Relaxed structures: Fd-3m La2Hf2O7(110) on Fd-3m La2Zr2O7(110)

1 cell of La2Hf2O7(110) on 1 of La2Zr2O7(110), with [1-10] along [1-10]; the film is strained by +0.4% and +0.4% in the plane and −0.2% along its normal. The learned potential PET-MAD placed the film on the substrate, for up to three pairs of terminations. DFT then relaxed up to 6 Å on each side of the interface, with the rest of the substrate held and the rest of the film rigid, and the same atoms of each slab alone.

The interface (20 Hf, 40 La, 140 O and 20 Zr atoms), relaxed in r2SCAN+rVV10:
220
Lattice="7.6252 0 0 0 10.7837 0 0 0 51.84" pbc="T T F"
O 1.7 8.136 6.762
O 5.925 8.134 6.768
La 3.809 9.623 6.991
Zr 0 9.255 7.088
O 1.493 0.008 7.315
O 6.132 0.007 7.314
O 3.814 0.68 8.636
O 3.813 5.228 8.845
La 1.927 6.744 8.768
La 5.697 6.744 8.762
O 3.81 8.34 8.802
Zr 1.81 1.202 8.931
Zr 5.815 1.199 8.93
O 0 2.134 8.856
O 0 5.549 8.914
O 0.003 8.571 8.921
O 2.254 2.711 10.307
O 5.368 2.712 10.303
O 1.597 10.747 10.454
O 6.027 10.748 10.455
Zr 3.811 4.118 10.614
La 7.624 4.053 10.608
La 3.812 9.314 10.843
Zr 0 9.361 10.834
O 2.242 5.39 11.118
O 5.381 5.387 11.123
O 1.597 8.108 11.096
O 6.028 8.105 11.091
O 3.813 0 12.653
La 1.906 1.348 12.653
La 5.719 1.348 12.653
O 0 2.696 12.653
O 3.813 3.158 12.653
O 0 5.854 12.653
Zr 1.906 6.74 12.653
Zr 5.719 6.74 12.653
O 3.813 7.626 12.653
O 0 10.322 12.653
O 2.233 5.392 14.233
O 5.392 5.392 14.233
O 1.579 8.088 14.233
O 6.046 8.088 14.233
La 0 4.044 14.559
Zr 3.813 4.044 14.559
Zr 0 9.436 14.559
La 3.813 9.436 14.559
O 1.579 0 14.886
O 6.046 0 14.886
O 2.233 2.696 14.886
O 5.392 2.696 14.886
O 3.813 0.462 16.466
Zr 1.906 1.348 16.466
Zr 5.719 1.348 16.466
O 0 2.234 16.466
O 3.813 4.93 16.466
O 0 5.392 16.466
La 1.906 6.74 16.466
La 5.719 6.74 16.466
O 3.813 8.088 16.466
O 0 8.55 16.466
O 1.579 0 18.045
O 6.046 0 18.045
O 2.233 2.696 18.045
O 5.392 2.696 18.045
La 0 4.044 18.372
Zr 3.813 4.044 18.372
Zr 0 9.436 18.372
La 3.813 9.436 18.372
O 2.233 5.392 18.699
O 5.392 5.392 18.699
O 1.579 8.088 18.699
O 6.046 8.088 18.699
O 3.813 0 20.278
La 1.906 1.348 20.278
La 5.719 1.348 20.278
O 0 2.696 20.278
O 3.813 3.158 20.278
O 0 5.854 20.278
Zr 1.906 6.74 20.278
Zr 5.719 6.74 20.278
O 3.813 7.626 20.278
O 0 10.322 20.278
O 2.241 5.394 21.85
O 5.384 5.391 21.848
O 1.572 8.089 21.848
O 6.05 8.084 21.853
Zr 3.812 4.038 22.183
La 7.623 4.048 22.173
La 3.81 9.436 22.177
Zr 7.624 9.437 22.181
O 1.575 -0.001 22.512
O 2.23 2.695 22.503
O 5.394 2.697 22.504
O 6.044 10.782 22.506
O 3.811 0.462 24.084
Zr 5.719 1.348 24.081
Zr 1.909 1.351 24.084
O -0.001 2.231 24.089
O 3.814 4.915 24.089
O 7.623 5.393 24.077
La 1.903 6.741 24.082
La 5.714 6.739 24.079
O 3.811 8.08 24.076
O 0.002 8.552 24.083
O 6.054 0 25.65
O 2.251 2.705 25.646
O 5.368 2.704 25.643
O 1.571 -0.001 25.651
La 7.622 4.05 25.974
Hf 3.81 4.052 25.986
La 3.806 9.432 25.975
Zr 7.624 9.427 25.988
O 2.241 5.392 26.316
O 5.38 5.389 26.32
O 1.584 8.084 26.313
O 6.041 8.081 26.311
O 3.811 0.003 27.869
La 5.716 1.349 27.87
La 1.904 1.351 27.874
O 7.623 2.694 27.869
O 3.811 3.182 27.875
O 7.624 5.886 27.875
Hf 1.909 6.736 27.876
Hf 5.716 6.737 27.875
O 3.811 7.598 27.882
O 7.624 10.322 27.882
O 2.247 5.39 29.427
O 5.377 5.388 29.425
O 1.558 8.095 29.418
O 6.065 8.092 29.421
Hf 3.811 4.042 29.767
La 7.615 4.048 29.76
La 3.809 9.437 29.762
Hf 7.623 9.437 29.768
O 2.247 2.699 30.103
O 5.375 2.701 30.102
O 1.567 10.782 30.106
O 6.054 10.781 30.102
O 3.812 0.489 31.659
Hf 1.908 1.348 31.655
Hf 5.721 1.346 31.654
O 0 2.212 31.652
O 3.81 4.919 31.655
O 0.001 5.398 31.655
La 1.912 6.734 31.659
La 5.725 6.75 31.663
O 3.813 8.083 31.655
O 7.62 8.567 31.654
O 1.56 0 33.205
O 6.062 0 33.204
O 2.248 2.699 33.205
O 5.373 2.7 33.202
Hf 3.81 4.045 33.544
La 7.624 4.045 33.545
La 3.811 9.437 33.546
Hf 7.624 9.438 33.546
O 2.248 5.394 33.883
O 5.372 5.392 33.886
O 1.558 8.09 33.888
O 6.064 8.089 33.888
O 3.81 0.006 35.439
La 1.904 1.349 35.44
La 5.717 1.351 35.439
O -0.001 2.694 35.44
O 3.811 3.176 35.44
O 7.624 5.875 35.444
Hf 1.905 6.739 35.439
Hf 5.717 6.742 35.44
O 3.811 7.606 35.436
O 7.622 10.309 35.439
O 2.249 5.392 36.993
O 5.372 5.392 36.993
O 1.56 8.092 36.99
O 6.061 8.091 36.994
Hf 3.812 4.046 37.334
La 7.623 4.045 37.335
La 3.811 9.437 37.333
Hf 7.623 9.437 37.333
O 1.56 0 37.675
O 6.061 0.002 37.672
O 2.252 2.697 37.676
O 5.371 2.698 37.677
O 3.811 0.483 39.232
Hf 5.718 1.347 39.228
Hf 1.904 1.35 39.228
O 7.624 2.215 39.224
O 3.81 4.917 39.227
O 7.623 5.398 39.228
La 1.904 6.743 39.227
La 5.717 6.741 39.229
O 3.812 8.086 39.228
O 7.624 8.568 39.228
O 1.561 10.78 40.748
O 6.06 10.78 40.748
O 2.229 2.717 40.758
O 5.393 2.718 40.754
La 7.622 3.908 41.025
Hf 3.81 3.971 41.036
La 3.81 9.445 41.281
Hf 7.623 9.516 41.25
O 2.223 5.354 41.414
O 5.398 5.353 41.416
O 1.536 8.115 41.593
O 6.085 8.115 41.591
O 3.815 3.196 42.931
Hf 1.996 6.585 42.92
Hf 5.627 6.587 42.92
O 3.809 0.149 42.974
O 3.811 7.497 42.972
O 7.621 10.614 43.011
La 1.877 1.337 43.113
La 5.741 1.34 43.108
O 7.622 2.931 43.057
O -0.001 6.073 43.22
O 2.333 5.404 44.525
O 5.292 5.404 44.525
Hf 3.811 3.883 44.74
La 7.623 4.213 44.869
O 2.119 2.765 45.074
O 5.502 2.762 45.078

The strained slab of Fd-3m La2Hf2O7(110) alone (20 Hf, 20 La and 70 O atoms), relaxed in r2SCAN+rVV10:
110
Lattice="7.6252 0 0 0 10.7837 0 0 0 33.6" pbc="T T F"
O 2.118 2.789 7.162
O 5.508 2.793 7.164
La 7.616 4.229 7.369
Hf 3.809 3.905 7.497
O 2.329 5.42 7.703
O 5.295 5.42 7.702
O 7.623 6.093 8.999
La 1.89 1.388 9.137
La 5.732 1.387 9.139
O 3.811 0.162 9.216
O 7.623 2.937 9.192
O 7.623 10.636 9.207
O 3.811 3.233 9.308
Hf 1.989 6.578 9.322
Hf 5.631 6.58 9.322
O 3.81 7.488 9.268
O 1.528 8.119 10.625
O 6.092 8.12 10.623
O 2.206 5.347 10.822
O 5.413 5.347 10.819
La 3.811 9.425 10.888
Hf 7.623 9.534 10.935
La 7.622 3.916 11.244
Hf 3.81 3.978 11.238
O 2.244 2.695 11.481
O 5.376 2.694 11.48
O 1.58 10.758 11.475
O 6.041 10.759 11.474
Hf 1.913 1.298 13.012
Hf 5.706 1.297 13.012
O 7.623 2.207 13.009
O 3.812 4.949 13.018
O 7.622 5.436 13.02
La 1.871 6.839 13.019
La 5.745 6.834 13.023
O 3.81 8.13 12.953
O 7.623 8.596 12.967
O 3.81 0.523 13.057
O 1.56 0 14.559
O 6.062 0 14.558
O 2.248 2.699 14.559
O 5.373 2.7 14.556
Hf 3.81 4.045 14.898
La 7.624 4.045 14.898
La 3.811 9.437 14.9
Hf 7.624 9.438 14.9
O 2.248 5.394 15.237
O 5.372 5.392 15.24
O 1.558 8.09 15.242
O 6.064 8.089 15.242
O 3.81 0.006 16.793
La 1.904 1.349 16.794
La 5.717 1.351 16.793
O -0.001 2.694 16.794
O 3.811 3.176 16.794
O 7.624 5.875 16.798
Hf 1.905 6.739 16.793
Hf 5.717 6.742 16.794
O 3.811 7.606 16.79
O 7.622 10.309 16.792
O 2.249 5.392 18.347
O 5.372 5.392 18.347
O 1.56 8.092 18.344
O 6.061 8.091 18.347
Hf 3.812 4.046 18.688
La 7.623 4.045 18.689
La 3.811 9.437 18.687
Hf 7.623 9.437 18.686
O 1.56 0 19.028
O 6.061 0.002 19.025
O 2.252 2.697 19.03
O 5.371 2.698 19.03
O 3.811 0.483 20.586
Hf 5.718 1.347 20.581
Hf 1.904 1.35 20.582
O 7.624 2.215 20.578
O 3.81 4.917 20.581
O 7.623 5.398 20.581
La 1.904 6.743 20.581
La 5.717 6.741 20.582
O 3.812 8.086 20.582
O 7.624 8.568 20.582
O 2.229 2.717 22.111
O 5.393 2.718 22.108
O 1.561 10.78 22.102
O 6.06 10.78 22.102
La 7.622 3.908 22.379
Hf 3.81 3.971 22.39
La 3.81 9.445 22.635
Hf 7.623 9.516 22.604
O 2.223 5.354 22.768
O 5.398 5.353 22.77
O 1.536 8.115 22.947
O 6.085 8.115 22.945
O 3.809 0.149 24.328
O 3.815 3.196 24.285
Hf 1.996 6.585 24.274
Hf 5.627 6.587 24.273
O 3.811 7.497 24.326
O 7.622 2.931 24.41
O 7.621 10.614 24.364
La 1.877 1.337 24.467
La 5.741 1.34 24.461
O -0.001 6.073 24.574
O 2.333 5.404 25.878
O 5.292 5.404 25.879
Hf 3.811 3.883 26.094
La 7.623 4.213 26.223
O 2.119 2.765 26.428
O 5.502 2.762 26.432
